Relaxed surfaces of ThSiO4 (P21/c)

Miller indices refer to the conventional cell with roughly a = 6.5 Å, b = 7.0 Å, c = 8.1 Å, beta = 126.0°. A slab's termination, or an adsorbate's site, needn't be the most stable one. Unless it was free, the lattice is the bulk crystal's, which may come from another functional.

A (011) slab (32 O, 8 Si and 8 Th atoms), relaxed in RPBE:
48
Lattice="6.5964 0 0 1.8318 9.7294 0 0 0 26.2205" pbc="T T F"
O 4.201 2.178 7.889
O 6.569 3.632 8.713
Si 5.427 2.46 8.958
Th 2.265 2.362 9.094
O 6.437 1.171 9.348
O 4.577 5.983 9.424
O 2.419 0.122 9.704
O 2.201 4.614 9.694
O 6.439 8.127 10.123
O 4.44 2.893 10.243
Th 6.59 5.629 10.275
Si 3.255 5.728 10.332
O 2.157 6.98 10.421
Si 5.287 9.129 10.779
Th 1.874 9.229 10.978
O 2.116 2.26 11.412
O 4.484 0.434 11.577
O 4.2 8.409 11.806
O 6.528 3.799 11.899
O 3.761 5.292 11.855
Si 1.012 2.742 12.531
O 6.427 6.491 12.486
Th 4.289 2.788 12.553
O 6.661 1.449 12.967
O 1.767 8.28 13.254
O 2.001 3.239 13.735
Th 4.139 6.941 13.667
Si 7.417 6.987 13.69
O 1.901 5.93 14.322
O 4.228 1.32 14.414
O 4.667 4.438 14.365
O 3.944 9.296 14.644
O 6.312 7.469 14.809
Th 6.555 0.501 15.243
Si 3.141 0.601 15.442
O 6.271 2.749 15.8
Si 5.174 4.002 15.888
Th 1.838 4.101 15.946
O 3.989 6.837 15.978
O 1.989 1.602 16.098
O 6.228 5.115 16.527
O 6.009 9.608 16.517
O 3.851 3.747 16.797
O 1.991 8.559 16.872
Th 6.163 7.367 17.126
Si 3.002 7.269 17.263
O 1.859 6.098 17.508
O 4.227 7.552 18.332

A (011) slab with H2O added as an adsorbate (2 H, 33 O, 8 Si and 8 Th atoms), relaxed in RPBE with the first 33 atoms held:
51
Lattice="6.5964 0 0 1.8318 9.7294 0 0 0 26.2205" pbc="T T F"
O 4.201 2.178 6.639
O 6.569 3.632 7.463
Si 5.427 2.46 7.708
Th 2.265 2.362 7.844
O 6.437 1.171 8.098
O 4.577 5.983 8.174
O 2.201 4.614 8.444
O 2.419 0.122 8.454
O 6.439 8.127 8.873
O 4.44 2.893 8.993
Th 6.59 5.629 9.025
Si 3.255 5.728 9.082
O 2.157 6.98 9.171
Si 5.287 9.129 9.529
Th 1.874 9.229 9.728
O 2.116 2.26 10.162
O 4.484 0.434 10.327
O 6.528 3.799 10.649
O 3.761 5.292 10.605
O 4.2 8.409 10.556
O 6.427 6.491 11.236
Si 1.012 2.742 11.281
Th 4.289 2.788 11.303
O 6.661 1.449 11.717
O 1.767 8.28 12.004
Th 4.139 6.941 12.417
Si 7.417 6.987 12.44
O 2.001 3.239 12.485
O 4.667 4.438 13.115
O 1.901 5.93 13.072
O 4.228 1.32 13.164
O 3.944 9.296 13.394
O 6.312 7.469 13.559
Th 6.542 0.497 13.979
Si 3.138 0.602 14.193
O 6.276 2.749 14.541
Si 5.185 4.007 14.639
Th 1.849 4.092 14.688
O 3.993 6.821 14.729
O 1.983 1.6 14.848
O 6.241 5.117 15.283
O 6.004 9.622 15.276
O 3.863 3.735 15.545
O 1.944 8.511 15.578
Th 6.133 7.385 15.913
Si 2.994 7.267 15.989
O 1.929 6.039 16.297
O 4.168 7.628 17.078
H 1.289 6.456 18.058
O 7.066 6.893 18.396
H 7.318 7.46 19.141
